Relaxed structures: amorphous SiO2/HfO2 with an oxide layer of 75% Nd and 25% Ti

Each slab has the added oxide between SiO2 below and HfO2 above. Learned potentials melted, quenched and relaxed it. DFT then relaxed only its middle, for up to 12 steps.

A slab (Hf24Nd6O109Si24Ti2), relaxed in r2SCAN:
165
Lattice="10.5 0 0 0 10.5 0 0 0 29" pbc="T T F"
O 10.183 8.895 5.125
O 0.717 1.18 5.348
O 9.416 6.224 5.396
O 10.373 3.712 5.474
O 7.665 4.291 5.746
O 4.187 0.811 5.843
Si 0.645 10.102 5.82
O 5.076 3.48 5.888
Si 9.2 7.764 5.891
O 7.568 8.087 5.945
O 2.51 2.918 6.025
Si 9.216 4.729 6.05
O 2.205 9.547 5.976
Si 0.905 2.618 6.151
O 4.89 8.663 6.298
Si 3.995 2.358 6.417
Si 6.223 4.49 6.494
O 5.842 6.102 6.455
Si 3.746 9.859 6.517
Si 6.169 7.696 6.754
O 10.27 10.38 7.154
O 9.73 7.758 7.426
O 9.373 4.705 7.68
O 0.59 2.769 7.771
O 4.166 2.169 8.037
O 6.368 3.982 8.022
O 3.679 10.112 8.137
Si 9.988 9.17 8.167
O 6.127 0.39 8.319
O 6.428 7.874 8.377
Si 10.389 3.931 8.693
Si 4.596 0.791 8.8
O 0.977 9.071 8.788
O 8.571 9.499 8.845
Si 6.943 9.425 8.924
O 0.724 5.04 9.476
Si 6.421 4.567 9.572
O 9.647 3.038 9.817
O 7.086 6.031 9.966
O 4.888 4.703 10.152
Si 1.164 8.495 10.319
O 4.432 0.89 10.378
O 7.127 3.39 10.397
O 1.893 7.028 10.501
O 6.763 8.962 10.493
Si 1.32 5.559 10.885
Si 8.564 2.825 10.984
Si 6.863 7.345 10.958
O 10.226 8.532 10.976
O 2.179 9.554 11.031
O 2.477 4.402 11.217
O 8.237 1.332 11.498
Si 4.061 4.333 11.464
O 5.441 7.153 11.733
Si 4.421 1.282 11.936
O 4.52 2.896 12.042
O 7.98 7.41 12.111
O 8.844 3.675 12.336
O 0.525 5.538 12.289
Nd 8.896 9.721 12.383
Si 1.765 10.258 12.421
O 0.349 0.377 12.636
O 3.077 0.721 12.68
O 5.591 0.647 12.827
O 4.12 5.338 12.8
O 6.674 5.112 13.139
Si 5.521 6.195 13.059
Nd 8.896 5.786 13.446
Nd 7.201 2.392 13.547
O 2.013 9.079 13.598
O 10 7.976 13.945
Nd 2.052 4.714 14.047
Nd 4.439 9.531 14.165
O 5.483 7.237 14.311
O 8.02 0.418 14.542
Si 0.879 8.376 14.6
O 3.274 3.065 14.751
O 1.772 7.034 15.036
O 8.859 3.358 15.144
O 0.626 1.815 15.383
O 6.119 3.318 15.395
O 2.985 0.149 15.682
O 3.623 5.555 15.755
O 7.838 5.745 15.842
Si 10.23 3.02 15.949
O 0.729 9.264 15.95
O 5.518 10.337 15.911
O 0.611 4.413 15.994
Si 2.946 6.946 16.216
Hf 6.335 6.945 16.223
Hf 4.301 3.577 16.262
O 3.97 8.173 16.289
Ti 1.377 0.447 16.357
O 7.524 8.446 16.369
Hf 7.522 10.479 16.374
Hf 7.541 3.825 16.764
O 7.134 1.834 17.245
O 5.788 4.953 17.272
O 9.686 2.606 17.424
O 4.492 1.938 17.548
Hf 4.145 10.412 17.46
O 2.107 6.784 17.621
O 9.241 10.376 17.619
O 2.711 3.827 17.692
O 2.177 0.798 17.992
Hf 1.06 4.932 18.112
O 6.039 7.256 18.226
O 9.549 4.928 18.307
O 6.009 10.329 18.438
Nd 9.211 7.177 18.936
O 7.355 3.648 18.984
O 3.833 8.977 18.988
Hf 6.089 1.917 19.086
Hf 2.88 2.476 19.218
Hf 5.763 5.285 19.282
O 0.46 8.893 19.311
Ti 9.482 10.265 19.343
Hf 9.438 2.938 19.41
Hf 2.203 7.892 19.44
O 0.96 3.498 19.498
O 4.676 3.561 19.487
Hf 5.973 8.657 19.57
O 7.947 9.001 19.668
O 0.16 1.118 19.806
O 7.976 1.225 19.837
O 0.873 6.281 19.757
O 4.218 1.054 19.89
O 4.153 6.363 19.895
O 7.502 6.152 19.954
O 2.429 2.366 21.48
O 5.928 2.363 21.48
O 9.435 2.368 21.482
O 2.427 7.615 21.479
O 5.932 7.612 21.476
O 9.439 7.617 21.479
O 2.425 5.088 21.677
O 5.928 5.085 21.673
O 9.429 5.088 21.673
O 2.43 10.338 21.68
O 5.929 10.335 21.674
O 9.431 10.338 21.679
Hf 7.678 0.95 21.965
Hf 0.68 0.953 21.966
Hf 4.178 0.951 21.965
Hf 0.678 6.205 21.963
Hf 4.176 6.2 21.959
Hf 7.677 6.2 21.961
Hf 2.425 3.615 23.065
Hf 5.926 3.614 23.065
Hf 9.428 3.617 23.066
Hf 2.429 8.864 23.065
Hf 5.929 8.862 23.063
Hf 9.432 8.866 23.067
O 0.679 2.323 23.438
O 4.177 2.318 23.438
O 7.674 2.319 23.437
O 0.679 7.571 23.439
O 4.18 7.567 23.432
O 7.68 7.569 23.432
O 0.675 4.766 23.492
O 4.177 4.76 23.486
O 7.677 4.761 23.488
O 0.681 10.014 23.495
O 4.181 10.008 23.49
O 7.677 10.01 23.491

A slab (Hf24Nd6O109Si24Ti2), relaxed in r2SCAN:
165
Lattice="10.5 0 0 0 10.5 0 0 0 29" pbc="T T F"
O 1.71 0.561 5.072
O 2.025 3.406 5.199
O 8.828 3.955 5.51
O 2.77 6.049 5.461
O 9.518 6.581 5.451
O 10.242 9.147 5.545
O 4.935 7.755 5.574
O 2.35 8.626 5.579
Si 1.447 2 5.792
O 10.325 1.927 5.915
Si 1.227 9.735 5.915
O 7.623 1.511 6.02
Si 3.375 7.465 6.03
O 7.717 8.217 6.126
Si 2.111 4.739 6.175
Si 9.323 7.994 6.234
Si 8.882 2.516 6.287
Si 9.522 5.212 6.294
Si 6.15 8.318 6.546
O 5.924 9.937 6.638
O 0.576 4.932 6.673
Si 6.875 0.625 7.186
O 2.175 1.933 7.25
O 3.033 4.495 7.471
O 1.116 10.161 7.504
O 8.635 5.38 7.661
O 3.365 7.484 7.655
O 9.944 7.774 7.74
O 8.842 2.826 7.885
O 5.944 7.46 7.926
O 8.086 10.448 8.031
O 5.98 1.523 8.178
Si 1.67 0.915 8.402
Si 8.258 4.146 8.637
Si 4.543 7.228 8.744
O 6.67 3.954 8.86
Si 3.349 4.637 9.011
Si 5.633 2.718 9.196
O 4.094 3.248 9.233
O 0.546 1.705 9.283
O 4.505 5.721 9.273
O 3.001 0.628 9.361
Si 10.135 7.802 9.361
Si 8.408 10.255 9.64
O 1.197 7.414 9.717
O 9.729 9.32 9.795
O 9.194 3.851 9.934
O 4.245 8.228 9.931
O 2.123 4.923 10.065
Si 9.876 2.355 10.22
O 8.706 1.215 10.29
O 9.239 6.776 10.29
O 7.179 9.538 10.426
O 5.417 1.912 10.573
Si 3.962 1.02 10.661
Si 1.771 6.378 10.848
O 4.773 10.273 11.292
Si 3.922 8.132 11.543
O 3.215 6.585 11.611
O 10.482 2.665 11.685
Si 6.189 9.597 11.728
O 3.02 1.64 11.797
Si 9.47 6.405 11.907
O 0.632 6.288 11.978
O 2.747 9.017 12.108
O 5.476 8.162 12.18
O 9.034 4.903 12.421
Nd 3.381 3.668 12.688
Si 9.878 3.578 12.912
O 8.752 7.432 12.886
O 6.916 10.453 12.889
O 5.363 2.985 13.211
O 0.725 4.109 13.685
O 8.903 2.656 13.787
Nd 2.644 10.478 13.82
Ti 5.997 1.445 13.883
O 0.709 9.531 14.336
Nd 8.983 9.523 14.257
O 2.632 2.593 14.456
O 4.753 0.526 14.735
O 3.325 8.345 15.029
Si 1.417 3.478 15.089
Nd 7.831 6.359 15.194
O 6.923 1.826 15.353
O 9.431 7.791 15.559
O 6.462 8.665 15.575
O 0.36 2.469 15.722
Nd 1.157 7.66 15.678
Hf 8.859 2.476 15.817
O 1.973 4.795 15.883
O 9.129 0.361 16.109
O 8.972 4.526 16.087
O 5.728 5.941 16.111
Hf 4.822 7.783 16.137
Nd 5.93 0.314 17.016
O 1.317 9.019 17.551
O 7.944 1.774 17.74
O 4.095 3.91 17.732
O 3.783 6.531 17.712
O 7.951 6.733 17.666
O 3.696 1.03 17.779
O 0.626 6.44 17.77
O 4.629 8.933 17.825
O 0.498 3.912 17.912
O 7.391 4.279 18.041
Hf 2.264 4.975 17.978
Hf 9.198 0.106 18.111
O 0.653 0.992 18.095
Hf 9.329 5.134 18.115
Hf 5.639 5.194 18.072
O 7.408 9.564 18.336
Ti 2.253 0.026 18.369
Hf 4.077 2.505 19.327
Hf 0.748 7.819 19.269
Hf 3.961 7.77 19.345
Hf 7.836 7.843 19.262
O 9.617 8.968 19.283
Hf 0.525 2.575 19.416
Hf 7.438 2.768 19.451
O 2.335 3.675 19.552
O 5.852 6.766 19.584
O 5.834 1.312 19.67
O 9.275 3.76 19.65
O 5.641 3.862 19.713
O 2.45 9.086 19.69
O 2.365 6.439 19.776
O 9.416 6.49 19.805
O 2.355 1.201 19.892
O 9.28 1.229 19.857
O 0.591 2.39 21.475
O 4.098 2.387 21.481
O 7.598 2.394 21.486
O 0.597 7.636 21.471
O 4.106 7.635 21.476
O 7.613 7.642 21.48
O 0.601 5.108 21.673
O 4.103 5.108 21.677
O 7.602 5.114 21.683
O 0.599 10.363 21.665
O 4.105 10.36 21.668
O 7.603 10.364 21.676
Hf 2.35 0.975 21.954
Hf 5.853 0.978 21.967
Hf 9.351 0.982 21.96
Hf 2.352 6.221 21.958
Hf 5.853 6.226 21.965
Hf 9.355 6.229 21.962
Hf 0.598 3.638 23.065
Hf 4.098 3.637 23.069
Hf 7.6 3.644 23.073
Hf 0.603 8.89 23.055
Hf 4.104 8.889 23.059
Hf 7.608 8.892 23.065
O 2.343 2.341 23.43
O 5.846 2.344 23.442
O 9.351 2.349 23.438
O 2.352 7.593 23.424
O 5.858 7.594 23.435
O 9.362 7.598 23.437
O 2.35 4.784 23.492
O 5.847 4.787 23.497
O 9.352 4.792 23.494
O 2.353 10.035 23.48
O 5.853 10.035 23.489
O 9.355 10.041 23.487

A slab (Hf24Nd6O109Si24Ti2), relaxed in r2SCAN:
165
Lattice="10.5 0 0 0 10.5 0 0 0 30" pbc="T T F"
O 8.546 9.016 5.461
O 9.991 1.163 5.658
O 8.214 6.169 5.691
O 1.482 3.083 6.087
O 9.409 3.753 6.104
Si 7.879 7.685 6.225
Si 9.007 10.452 6.213
O 6.736 4.058 6.287
O 7.59 0.715 6.43
Si 10.462 2.546 6.448
O 2.165 5.665 6.37
O 6.249 7.796 6.38
Si 8.198 4.75 6.534
O 4.088 3.887 6.707
O 3.49 7.952 6.674
Si 2.477 4.132 6.855
O 5.176 10.099 6.896
Si 4.969 8.501 7.118
Si 5.566 3.624 7.336
Si 2.273 7.023 7.268
O 0.841 7.789 7.318
Si 6.334 0.602 7.448
O 9.816 9.944 7.538
O 5.664 2.043 7.648
O 8.616 7.689 7.663
O 10.492 2.224 8.03
Si 10.016 8.405 8.039
O 8.33 4.993 8.151
O 2.137 4.033 8.44
O 5.89 4.426 8.735
O 4.992 8.235 8.707
O 6.987 0.029 8.813
O 2.608 6.528 8.793
O 3.858 0.3 9.333
Si 7.31 4.896 9.415
O 0.906 0.128 9.484
Si 0.521 1.684 9.482
Si 2.195 5.195 9.577
O 0.033 8.291 9.566
Si 4.167 9.226 9.808
O 1.981 2.235 10.008
O 0.782 5.358 10.299
O 7.14 6.215 10.263
O 7.95 8.617 10.295
O 2.669 8.787 10.306
Si 6.973 9.892 10.305
Si 3.287 1.372 10.394
O 7.828 3.699 10.415
Si 1.035 9.276 10.412
O 9.943 2.071 10.659
O 3.309 4.921 10.72
O 4.425 2.507 10.811
O 5.43 9.513 10.836
Si 7.996 7.262 11.148
O 7.578 0.443 11.327
Si 8.955 3.144 11.448
O 9.471 6.768 11.485
Si 3.833 3.787 11.687
Si 0.128 5.667 11.773
O 0.44 9.564 11.846
O 3.071 0.669 11.855
O 9.824 4.303 12.114
O 5.126 4.282 12.519
O 7.211 7.515 12.524
Nd 6.09 1.502 12.719
O 2.73 3.143 12.736
O 8.335 2.422 12.762
O 1.14 5.973 12.95
Nd 9.438 0.303 13.031
Si 2.799 1.52 13.234
O 1.388 1.102 13.871
O 7.211 0.066 13.983
Si 5.548 4.46 14.102
O 6.822 5.466 14.147
Si 7.352 7.011 14.057
O 4.092 1.4 14.174
O 6.25 3.054 14.517
O 8.897 7.235 14.541
Nd 1.691 4.855 14.822
O 6.293 7.866 14.923
O 4.261 4.606 15.06
O 0.178 3.409 15.198
O 9.519 1.027 15.283
Ti 6.957 9.498 15.452
Nd 8.446 3.169 15.571
Hf 0.922 1.149 15.841
Nd 4.675 2.488 16.342
O 1.765 9.884 16.33
Ti 9.407 7.085 16.387
O 8.412 8.995 16.434
O 2.308 2.481 16.549
O 8.45 5.644 16.473
O 0.732 6.475 16.722
O 6.863 2.015 16.864
O 6.021 9.952 16.858
O 5.749 3.914 18.214
Hf 2.207 9.67 18.217
O 0.83 0.86 18.273
O 3.496 0.867 18.302
O 0.689 4.126 18.331
O 3.197 4.31 18.282
O 8.794 7.589 18.279
O 2.975 7.678 18.335
Hf 7.426 9.451 18.311
O 8.62 0.708 18.395
O 8.488 3.836 18.431
Hf 1.855 5.836 18.469
Nd 7.128 5.841 18.469
Hf 1.925 2.548 18.657
Hf 7.156 2.295 18.802
O 6.039 8.039 18.887
O 6.271 0.324 19.301
O 0.63 9.101 19.489
Hf 9.861 0.739 19.901
Hf 4.54 4.191 19.888
Hf 9.812 4.153 19.898
O 0.457 6.057 19.861
Hf 4.379 7.556 19.9
Hf 4.555 0.82 20.024
Hf 9.765 7.694 20.011
O 5.546 5.871 20.128
O 0.486 2.461 20.189
O 5.69 2.53 20.276
O 3.062 5.912 20.331
O 3.5 9.47 20.288
O 3.154 2.48 20.359
O 8.486 5.869 20.414
O 8.552 9.42 20.363
O 8.514 2.316 20.462
O 4.371 0.66 22.06
O 9.623 0.662 22.069
O 4.37 4.164 22.062
O 9.62 4.165 22.069
O 4.372 7.663 22.06
O 9.623 7.661 22.067
O 1.844 0.667 22.26
O 7.096 0.669 22.259
O 1.842 4.167 22.257
O 7.095 4.168 22.26
O 1.845 7.666 22.259
O 7.096 7.668 22.262
Hf 2.958 2.418 22.544
Hf 2.959 5.917 22.545
Hf 2.96 9.417 22.545
Hf 8.21 2.418 22.552
Hf 8.21 5.918 22.554
Hf 8.211 9.418 22.553
Hf 5.622 0.666 23.645
Hf 5.623 4.167 23.646
Hf 5.623 7.667 23.647
Hf 0.375 0.666 23.652
Hf 0.375 4.166 23.651
Hf 0.375 7.666 23.651
O 4.328 2.415 24.015
O 9.579 2.418 24.025
O 4.33 5.918 24.017
O 9.58 5.918 24.027
O 4.33 9.415 24.018
O 9.581 9.414 24.026
O 1.521 2.418 24.073
O 6.769 2.417 24.073
O 1.523 5.916 24.072
O 6.77 5.917 24.074
O 1.522 9.418 24.072
O 6.769 9.419 24.073

A slab (Hf24Nd6O109Si24Ti2), relaxed in r2SCAN:
165
Lattice="10.5 0 0 0 10.5 0 0 0 29" pbc="T T F"
O 1.194 2.421 5.035
O 9.444 0.815 5.395
O 1.853 4.984 5.418
O 3.773 2.955 5.46
O 1.628 7.661 5.513
O 3.962 6.274 5.739
O 5.391 8.342 5.669
O 7.312 9.922 5.694
O 5.031 0.62 5.809
Si 2.246 3.444 5.753
O 1.341 10.381 5.814
Si 0.433 1.247 5.857
O 9.752 8.802 5.984
Si 2.404 6.354 6.108
O 6.418 5.698 6.24
Si 8.786 10.09 6.247
Si 0.856 8.887 6.251
Si 5.823 9.786 6.283
Si 4.861 2.137 6.367
O 6.269 3.005 6.379
Si 5.295 6.881 6.383
Si 6.443 4.4 7.232
O 0.125 1.775 7.36
O 2.088 3.343 7.352
O 2.34 6.485 7.737
O 1.108 8.76 7.849
O 4.353 1.982 7.919
O 5.719 9.681 7.911
O 8.699 10.322 7.862
O 5.27 7.155 7.985
O 5.158 4.375 8.228
Si 0.986 2.712 8.34
O 7.704 4.504 8.263
Si 1.553 7.498 8.751
Si 5.941 8.342 8.84
O 0.121 3.906 8.988
Si 4.55 3.123 9.057
O 0.287 6.616 9.228
O 7.512 8.391 9.197
Si 8.29 9.823 9.33
O 1.613 1.727 9.435
O 3.355 3.789 9.91
O 7.364 0.477 10.013
Si 7.857 4.583 9.959
Si 0.199 5.197 9.958
O 2.31 8.051 10.023
O 5.447 2.387 10.184
O 5.065 8.233 10.168
O 9.57 9.55 10.252
O 7.877 3.034 10.537
O 9.254 5.116 10.621
Si 6.843 1.801 10.749
O 6.863 5.576 10.765
Si 1.669 1.279 10.969
O 1.384 5.008 11.042
O 2.608 10.487 11.057
Si 2.66 4.043 11.344
Si 2.253 8.924 11.383
O 0.189 0.955 11.572
O 2.073 2.588 11.842
Si 4.954 8.237 11.773
Si 10.042 9.918 11.76
O 0.794 8.919 12.07
O 5.646 9.647 12.103
Si 7.052 6.228 12.348
O 3.413 8.29 12.276
O 6.617 1.538 12.35
O 3.569 4.597 12.544
O 5.57 6.95 12.485
O 8.123 7.367 12.729
O 8.945 10.054 12.872
Si 5.649 0.359 13.14
Nd 10.168 2.928 13.234
O 7.136 4.963 13.344
O 4.313 1.174 13.449
Nd 5.484 3.328 13.835
O 0.871 4.664 13.947
Ti 2.561 5.054 14.209
Hf 8.348 8.763 14.381
O 6.384 10.281 14.446
O 0.723 1.526 14.64
O 8.811 2.726 14.891
O 2.874 6.601 14.925
O 10.075 8.067 15.053
O 2.713 9.278 15.068
O 3.499 3.817 15.217
O 6.894 7.69 15.314
Nd 2.919 1.053 15.59
O 6.266 4.005 15.757
Ti 1.246 8.553 15.812
O 8.486 10.329 15.767
O 5.166 1.873 15.87
Nd 7.665 5.648 15.903
Hf 9.763 1.408 16.047
Nd 4.519 7.843 16.076
Hf 6.564 0.492 16.421
O 0.797 10.116 16.711
Hf 4.675 3.763 16.974
O 4.786 9.979 17.039
O 5.492 5.858 17.052
O 0.223 2.548 17.333
O 1.987 7.633 17.261
O 7.745 1.895 17.383
O 3.037 2.483 17.608
O 7.042 9.636 17.971
O 0.292 5.702 18.25
O 7.778 6.086 18.244
O 5.397 2.657 18.547
O 4.38 7.728 18.648
O 3.896 4.962 18.695
Hf 2.183 6.153 18.736
Nd 1.102 9.588 18.941
Hf 5.787 6.147 19.045
Hf 5.237 9.493 19.063
O 9.577 0.614 19.19
Hf 0.207 2.646 19.236
Hf 7.31 2.585 19.189
O 9.516 8.075 19.303
Hf 9.332 6 19.436
O 3.948 0.435 19.509
Hf 3.531 2.291 19.488
O 9.047 3.796 19.454
Hf 8.32 9.63 19.489
O 1.587 1.197 19.828
O 1.623 4.075 19.806
O 6.832 0.706 19.918
O 6.566 4.428 19.893
O 1.707 7.62 19.92
O 6.664 7.969 19.892
O 0.048 2.559 21.477
O 5.298 2.557 21.479
O 0.046 6.06 21.476
O 5.296 6.06 21.477
O 0.047 9.561 21.475
O 5.296 9.558 21.476
O 2.576 2.551 21.673
O 7.825 2.553 21.674
O 2.575 6.05 21.673
O 7.825 6.051 21.675
O 2.575 9.552 21.673
O 7.825 9.552 21.672
Hf 1.462 0.802 21.962
Hf 6.712 0.801 21.961
Hf 1.462 4.301 21.961
Hf 6.712 4.303 21.962
Hf 1.463 7.802 21.959
Hf 6.712 7.802 21.961
Hf 4.048 2.551 23.063
Hf 9.299 2.552 23.063
Hf 4.047 6.051 23.062
Hf 9.299 6.052 23.061
Hf 4.048 9.55 23.061
Hf 9.298 9.551 23.062
O 0.094 0.806 23.435
O 5.344 0.803 23.433
O 0.094 4.307 23.431
O 5.343 4.306 23.434
O 0.094 7.807 23.432
O 5.343 7.806 23.434
O 2.903 0.8 23.487
O 8.153 0.801 23.486
O 2.902 4.3 23.488
O 8.153 4.301 23.49
O 2.903 7.8 23.485
O 8.154 7.801 23.487

A slab (Hf24Nd6O109Si24Ti2), relaxed in r2SCAN:
165
Lattice="10.5 0 0 0 10.5 0 0 0 29" pbc="T T F"
O 4.05 3.231 5.073
O 6.595 4.036 5.145
O 1.349 4.02 5.325
O 7.47 6.649 5.336
O 6.12 1.372 5.482
O 5.039 7.69 5.491
O 3.249 5.728 5.556
Si 5.555 2.891 5.657
O 9.084 4.483 5.744
O 6.96 9.418 5.692
Si 2.902 4.169 5.805
Si 7.578 5.099 5.91
Si 6.583 7.89 5.972
O 8.576 0.774 6.164
Si 0.034 3.964 6.31
Si 3.808 7.034 6.32
Si 7.029 0.372 6.418
O 2.605 8.134 6.429
O 0.008 2.388 6.697
O 0.534 10.145 6.662
Si 9.966 0.881 6.974
O 5.448 2.96 7.264
Si 1.488 8.949 7.315
O 2.979 3.756 7.397
O 6.995 5.216 7.445
O 0.316 5.029 7.501
O 6.71 7.757 7.597
O 4.504 6.445 7.694
O 0.514 7.755 7.871
O 6.599 0.377 8.043
Si 4.164 3.02 8.221
Si 6.077 6.374 8.163
O 2.411 9.719 8.401
O 9.461 0.794 8.504
Si 0.559 6.25 8.512
O 3.743 1.508 8.629
Si 7.931 0.439 9.103
Si 2.883 0.394 9.43
O 1.906 6.076 9.425
O 4.648 3.807 9.549
O 9.788 6.174 9.569
O 6.025 6.116 9.735
O 8.014 9.507 9.832
O 1.579 1.172 10.02
O 7.612 1.538 10.234
O 7.379 4.061 10.207
O 9.906 2.851 10.305
Si 5.846 4.599 10.298
O 3.831 10.273 10.582
Si 8.341 2.873 10.813
O 3.447 7.747 10.75
Si 2.196 6.734 10.903
Si 0.63 2.002 11.027
Si 9.734 6.661 11.112
O 0.702 7.475 11.275
O 5.947 8.79 11.323
Si 7.562 8.949 11.285
O 8.335 7.495 11.4
Si 4.301 8.971 11.456
O 5.371 4.679 11.823
O 10.33 0.962 12.01
O 1.424 3.034 11.986
O 2.393 5.794 12.193
O 8.303 3.119 12.393
O 9.705 5.623 12.357
O 8.178 9.911 12.452
Nd 3.537 3.821 12.948
O 3.926 9.019 13.004
Nd 7.229 5.282 13.111
Si 9.625 10.421 13.058
O 3.424 1.566 13.305
O 0.053 9.24 13.514
Nd 10.25 3.393 13.687
Nd 0.851 7.16 13.785
O 6.528 7.366 14.219
O 5.608 3.768 14.349
O 9.381 0.948 14.354
O 8.388 4.363 14.741
Ti 3.172 1.244 14.982
O 0.472 5.29 15.104
O 2.779 6.939 15.101
Nd 4.386 8.435 15.07
O 9.116 7.211 15.157
O 2.065 2.682 15.376
Si 7.561 7.622 15.44
O 4.859 1.547 15.616
Si 5.887 2.827 15.636
O 2.681 10.045 15.716
Ti 9.237 1.359 16.132
O 7.356 2.095 16.075
O 9.99 2.945 16.146
Hf 9.232 5.28 16.168
O 7.123 9.024 16.193
O 7.243 6.344 16.46
O 0.355 0.742 17.06
O 5.702 3.607 17.058
Nd 1.979 6.26 17.127
Hf 1.362 2.812 17.333
O 0.235 4.738 17.616
O 3.43 8.225 17.633
Hf 1.91 9.83 17.632
O 0.739 8.166 17.67
O 2.831 4.171 17.816
O 8.474 0.923 17.92
O 2.78 1.234 17.96
O 8.184 4.504 17.998
O 8.563 7.907 18.157
Hf 7.306 9.649 18.162
Hf 6.99 2.577 18.252
O 5.918 0.635 18.47
Hf 7.108 6.4 18.459
O 5.234 5.932 18.847
O 6.103 8.268 18.947
O 0.315 2.693 19.173
Hf 4.019 4.388 19.42
Hf 9.73 4.544 19.449
Hf 4.205 7.828 19.431
Hf 10.084 8.087 19.435
Hf 9.803 0.988 19.533
Hf 4.168 1.16 19.457
O 5.455 2.902 19.523
O 0.592 9.95 19.478
O 0.256 6.266 19.668
O 3.374 9.737 19.819
O 8.319 2.675 19.922
O 3.03 6.228 19.925
O 8.434 9.798 19.919
O 8.205 6.027 20.034
O 2.996 2.717 20.063
O 4.269 0.978 21.604
O 9.517 0.978 21.597
O 4.266 4.474 21.605
O 9.515 4.475 21.599
O 4.264 7.972 21.598
O 9.513 7.973 21.593
O 1.739 0.977 21.798
O 6.986 0.973 21.795
O 1.736 4.475 21.799
O 6.985 4.472 21.797
O 1.732 7.975 21.788
O 6.983 7.974 21.787
Hf 2.853 2.727 22.089
Hf 8.101 2.724 22.082
Hf 2.849 6.226 22.082
Hf 8.1 6.224 22.076
Hf 2.85 9.724 22.08
Hf 8.1 9.723 22.074
Hf 0.263 0.973 23.185
Hf 5.514 0.971 23.189
Hf 0.261 4.475 23.188
Hf 5.513 4.473 23.19
Hf 0.261 7.974 23.18
Hf 5.513 7.972 23.182
O 9.465 9.725 23.55
O 1.406 2.725 23.612
O 4.215 2.727 23.568
O 6.658 2.721 23.608
O 9.464 2.726 23.559
O 1.405 6.227 23.606
O 4.214 6.227 23.56
O 6.658 6.225 23.604
O 9.462 6.229 23.555
O 1.407 9.721 23.604
O 4.216 9.722 23.555
O 6.659 9.72 23.604
